Relaxed surfaces of C5Si2Al4 (R-3m)

Miller indices refer to the conventional cell with roughly a = 3.3 Å, c = 40.1 Å. A slab's termination, or an adsorbate's site, needn't be the most stable one. Unless it was free, the lattice is the bulk crystal's, which may come from another functional.

A (0001) slab (4 Al, 5 C and 2 Si atoms), relaxed in r2SCAN:
11
Lattice="3.2382 0 0 -1.6191 2.8044 0 0 0 25.4393" pbc="T T F"
Al 0 0 7.063
C 0 1.87 7.291
Si 0 1.87 9.16
C 0 0 9.77
Al 0 0 11.72
C 0 1.87 12.72
Al 1.619 0.935 13.719
C 1.619 0.935 15.669
Si 0 1.87 16.279
C 0 1.87 18.148
Al 1.619 0.935 18.376

A (10-11) slab (16 Al, 20 C and 8 Si atoms), relaxed in r2SCAN:
44
Lattice="3.2382 0 0 -1.6191 13.4037 0 0 0 24.0382" pbc="T T F"
C 0 5.347 7.242
Al 0 8.34 7.176
Al 0 12.279 7.298
C 0 10.37 7.351
Si 0 3.724 7.826
Al 1.619 5.97 8.025
C 1.619 13.291 7.96
C 1.619 8.064 8.087
Si 1.619 9.989 8.277
C 1.619 2.982 8.547
Al 1.619 1.036 8.662
Al 1.619 12.546 9.871
Al 1.619 7.712 10.033
C 1.619 5.65 10.107
C 1.619 10.593 10.077
Si 1.619 3.807 10.32
C 1.619 0.215 10.663
C 0 8.173 10.98
Si 0 10.023 10.972
Al 0 6.013 11.117
C 0 3.255 11.27
Al 0 1.284 11.481
Al 0 12.707 12.558
C 0 10.735 12.768
Al 0 7.978 12.921
Si 0 3.968 13.066
C 0 5.818 13.058
C 0 0.372 13.375
Si 1.619 10.183 13.718
C 1.619 8.34 13.931
C 1.619 3.397 13.961
Al 1.619 6.278 14.005
Al 1.619 1.445 14.167
Al 1.619 12.954 15.376
C 1.619 11.008 15.491
Si 1.619 4.001 15.761
C 1.619 5.927 15.952
Al 1.619 8.021 16.013
C 1.619 0.7 16.078
Si 0 10.267 16.212
Al 0 1.711 16.74
C 0 3.62 16.687
C 0 8.644 16.797
Al 0 5.651 16.862

A (11-20) slab (28 Al, 35 C and 14 Si atoms), relaxed in r2SCAN:
77
Lattice="5.6088 0 0 1.8696 13.3711 0 0 0 23.6347" pbc="T T F"
C 5.605 5.458 6.755
Al 1.905 5.854 6.81
Al 5.573 7.517 6.81
C 1.873 7.913 6.755
C 1.782 2.951 7.128
C 5.697 10.42 7.128
C 0 0 7.178
Al 1.592 1.063 7.178
Si 5.779 3.724 7.238
Si 1.7 9.647 7.238
Al 5.886 12.308 7.178
C 2.796 5.458 8.463
Al 4.686 5.782 8.505
Al 2.793 7.589 8.505
C 4.682 7.913 8.463
C 2.804 0 8.581
Al 4.671 1.044 8.578
C 4.628 3.029 8.601
Si 2.769 3.576 8.569
Si 4.709 9.795 8.569
C 2.85 10.342 8.601
Al 2.808 12.327 8.578
C 0 0 10.241
Al 1.854 1.001 10.203
C 1.867 2.986 10.223
Si 5.605 3.578 10.228
C 5.604 5.438 10.163
Al 1.882 5.77 10.161
Al 5.596 7.601 10.161
C 1.874 7.933 10.163
Si 1.874 9.793 10.228
C 5.612 10.385 10.223
Al 5.625 12.37 10.203
C 2.804 0 11.817
Al 4.685 0.985 11.817
C 4.66 2.963 11.817
Si 2.791 3.565 11.817
C 2.804 5.432 11.817
Al 4.686 5.782 11.817
Al 2.792 7.589 11.817
C 4.674 7.939 11.817
Si 4.687 9.806 11.817
C 2.818 10.408 11.817
Al 2.794 12.386 11.817
C 0 0 13.393
Al 1.854 1.001 13.431
C 1.867 2.986 13.411
Si 5.605 3.578 13.406
Si 1.874 9.793 13.406
C 5.612 10.385 13.411
Al 5.625 12.37 13.431
C 5.604 5.438 13.471
Al 1.882 5.77 13.473
Al 5.596 7.601 13.473
C 1.874 7.933 13.471
C 4.628 3.029 15.034
C 2.85 10.342 15.034
C 2.804 0 15.054
Al 4.671 1.044 15.057
Si 2.769 3.576 15.066
Al 4.686 5.782 15.13
Al 2.793 7.589 15.13
Si 4.709 9.795 15.066
Al 2.808 12.327 15.057
C 2.796 5.458 15.172
C 4.682 7.913 15.172
Si 5.779 3.724 16.397
Si 1.7 9.647 16.397
C 0 0 16.457
Al 1.592 1.063 16.456
C 1.782 2.951 16.507
C 5.697 10.42 16.507
Al 5.886 12.308 16.456
Al 1.905 5.854 16.825
Al 5.573 7.517 16.825
C 5.605 5.458 16.88
C 1.873 7.913 16.88

A (11-23) slab (28 Al, 35 C and 14 Si atoms), relaxed in r2SCAN:
77
Lattice="5.6088 0 0 -0.9348 13.4687 0 0 0 24.949" pbc="T T F"
C 1.889 8.256 6.685
Al -0.004 8.416 6.84
Si 1.825 9.782 7.548
C 0.021 10.334 7.502
Al 0.208 12.219 7.754
C 1.845 13.213 7.891
Al 4.38 0.812 7.988
C 2.77 5.138 8.1
Al 2.665 7.204 8.1
C 4.589 2.668 8.209
Al 4.64 5.543 8.286
Si 2.96 3.401 8.398
C 4.632 7.631 8.356
Si 4.654 9.552 8.922
C 2.869 10.159 9.042
Al 2.804 12.098 9.217
C 4.67 13.084 9.295
Al 1.851 0.639 9.409
C 1.821 2.583 9.684
Si -0.029 3.142 9.705
C 0.004 5.016 9.834
Al 1.897 5.378 9.868
C 1.904 7.467 10.031
Al -0.009 7.16 10.06
Si 1.89 9.286 10.45
C 0.018 9.898 10.548
Al 0.014 11.888 10.775
C 1.864 12.894 10.934
Al 4.664 0.43 11.018
C 4.667 2.386 11.276
Si 2.793 2.977 11.341
C 2.793 4.823 11.515
Al 4.692 5.156 11.548
Al 2.782 6.946 11.718
C 4.682 7.286 11.767
Si 4.688 9.126 12.042
C 2.818 9.719 12.105
Al 2.785 11.691 12.347
C 4.674 12.69 12.474
Al 1.889 0.221 12.602
C 1.856 2.192 12.844
Si -0.014 2.786 12.907
C -0.009 4.625 13.182
Al 1.892 4.966 13.231
Al -0.018 6.756 13.401
C 1.881 7.089 13.434
Si 1.881 8.935 13.608
C 0.007 9.526 13.673
Al 0.01 11.482 13.931
C 1.876 12.487 14.015
Al 4.66 0.024 14.174
C 4.656 2.013 14.401
Si 2.784 2.626 14.499
C 2.77 4.444 14.918
Al 4.683 4.752 14.889
Al 2.777 6.533 15.081
C 4.67 6.896 15.115
Si 4.703 8.77 15.244
C 2.853 9.329 15.265
Al 2.823 11.273 15.54
C 4.678 12.296 15.654
Al 0.935 13.282 15.732
C 1.805 1.752 15.907
Si 0.02 2.359 16.027
C 0.042 4.28 16.593
Si 1.714 8.51 16.551
Al 0.034 6.368 16.663
C 0.085 9.243 16.74
Al 2.009 4.708 16.849
C 1.904 6.774 16.849
Al 0.294 11.099 16.961
C 1.894 12.167 17.058
Al 3.531 13.161 17.195
C 4.653 1.578 17.447
Si 2.849 2.129 17.401
Al 4.678 3.496 18.109
C 2.785 3.656 18.264

A (01-18) slab (20 Al, 25 C and 10 Si atoms), relaxed in r2SCAN:
55
Lattice="3.2382 0 0 0 15.3203 0 0 0 26.0698" pbc="T T F"
Al 0 7.595 7.279
Al 0 14.079 7.419
C 1.619 6.815 7.739
Si 1.619 1.613 7.761
C 0 0.627 8
C 1.619 3.294 8.156
C 0 12.631 8.524
C 0 9.094 8.592
Al 1.619 5.278 8.873
Si 1.619 8.249 9.059
Al 0 3.256 9.235
Al 0 10.851 9.317
Al 1.619 12.981 9.579
Si 0 0.318 10.054
C 0 5.131 10.109
C 1.619 14.727 10.538
C 0 2.01 10.749
C 1.619 11.229 10.717
C 1.619 7.678 10.857
Si 0 6.699 11.215
Al 0 3.956 11.71
Al 1.619 1.849 11.792
Al 1.619 9.446 11.752
Al 0 11.643 11.966
Si 1.619 14.335 12.432
C 1.619 3.727 12.74
C 0 13.394 12.94
C 0 9.845 13.035
C 0 6.296 13.13
C 1.619 0.642 13.33
Si 1.619 5.354 13.638
Al 0 8.046 14.104
Al 1.619 2.52 14.278
Al 1.619 10.244 14.318
Al 0 0.413 14.359
Si 0 12.991 14.855
C 1.619 12.011 15.213
C 0 2.358 15.321
C 1.619 8.46 15.353
C 1.619 4.962 15.531
Si 0 4.051 16.016
C 0 14.558 15.961
Al 1.619 6.708 16.491
Al 0 1.113 16.835
Al 0 8.838 16.752
Si 1.619 11.441 17.011
Al 1.619 14.411 17.197
C 0 7.058 17.546
C 0 10.595 17.478
C 1.619 1.075 17.914
C 0 3.742 18.069
Si 1.619 2.756 18.309
C 1.619 12.874 18.331
Al 0 5.61 18.651
Al 0 12.095 18.791

A (2 1 -3 13) slab (44 Al, 55 C and 22 Si atoms), relaxed in r2SCAN:
121
Lattice="8.5675 0 0 -1.8359 14.138 0 0 0 25.6428" pbc="T T F"
C 3.636 4.655 7.229
Al 1.976 3.723 7.309
Si 3.157 6.329 7.41
C 1.861 1.882 7.878
Si 0.747 6.697 7.91
Al -1.106 11.329 7.866
C 5.95 10.231 8.047
C -1.459 13.223 7.997
Al 4.302 9.332 8.08
Al 7.337 4.152 8.319
C 0.593 4.78 8.279
Al 3.676 1.67 8.412
C 5.81 13.364 8.429
C 4.221 7.461 8.509
Si 1.652 0.263 8.778
Al 4.834 11.701 8.766
C 7.328 2.317 8.937
C 3.028 10.665 8.944
Al 4.266 4.558 9.082
Si 5.978 6.968 9.104
Al 1.324 9.654 9.098
Al 0.647 2.634 9.224
C 1.655 14.021 9.281
C 6.102 5.187 9.396
C 1.255 7.756 9.525
Si 7.429 0.648 9.694
Al 1.835 12.146 9.727
C -0.036 11.015 9.774
Al 6.656 9.911 9.854
C 4.283 2.65 9.956
Si 3.042 7.295 10.064
Al 1.194 5.051 10.201
Al 6.133 2.948 10.289
C 0.612 0.285 10.404
C 3.086 5.484 10.469
C 6.718 8.06 10.485
Si 4.229 0.907 10.738
Al -1.286 12.473 10.793
Al 3.673 10.34 10.878
C 5.49 11.396 10.886
C 1.233 3.075 11.024
Si -0.001 7.623 10.973
C 6.1 0.507 11.172
Al 3.082 3.528 11.221
Al 6.711 5.399 11.282
C 0.006 5.855 11.52
C 3.685 8.448 11.489
Si 1.244 1.358 11.755
Al 0.601 10.686 11.817
C 2.433 11.741 11.816
Al 4.293 12.779 11.834
Si 5.497 7.974 11.998
C 6.73 3.411 12.055
C 3.06 0.878 12.261
Al 0.024 3.873 12.281
Al 3.657 5.777 12.319
C 0.608 8.788 12.397
C 5.513 6.218 12.581
Si 6.738 1.651 12.672
Al 6.121 11.019 12.814
C -0.612 12.072 12.821
Al 1.223 13.125 12.829
Si 2.441 8.354 12.971
C 3.667 3.787 13.062
C 0.004 1.218 13.245
Al 5.522 4.228 13.323
Al 0.588 6.133 13.362
C 6.119 9.128 13.381
Si 3.682 2.031 13.645
C 2.45 6.595 13.587
Al 3.05 11.364 13.809
C 4.911 12.402 13.827
Al 6.743 13.458 13.826
Si -0.632 8.647 13.887
C 0.606 4.151 14.123
C 5.495 1.557 14.154
Al 2.469 4.606 14.361
Al 6.097 6.478 14.421
C 3.079 9.498 14.47
C -0.621 6.93 14.619
Si 0.613 2.382 14.67
Al 0.062 11.67 14.85
C 1.854 12.747 14.756
Al 3.671 13.803 14.765
Si 4.95 9.099 14.905
C 2.461 1.945 15.158
C 6.094 4.522 15.174
C 0 9.72 15.239
Al -0.582 4.955 15.442
Al 3.046 7.058 15.354
Si 6.137 2.711 15.579
C 4.896 7.356 15.687
Al 2.523 0.095 15.789
Si 1.751 9.358 15.949
Al 5.509 11.997 15.916
C -1.187 13.129 15.869
C 7.924 2.249 16.118
C 3.077 4.819 16.247
Al -0.035 7.372 16.418
C 5.689 10.123 16.362
Al 7.855 0.351 16.545
Si 3.202 3.037 16.539
Al 4.913 5.448 16.561
C 1.852 7.688 16.706
C 4.315 13.478 16.699
Si -1.04 9.743 16.864
Al 2.51 12.443 16.877
C 4.959 2.545 17.134
Al 5.504 8.336 17.231
C 1.533 10.78 17.214
Al 1.843 5.854 17.324
C 0.019 5.226 17.363
Al 4.877 0.673 17.563
C 0.235 10.921 17.646
C 1.394 13.913 17.596
Si -0.135 3.308 17.732
C 7.319 8.124 17.765
Al -0.118 12.814 17.777
Si 6.023 3.677 18.232
Al 7.203 6.282 18.334
C 5.544 5.351 18.414
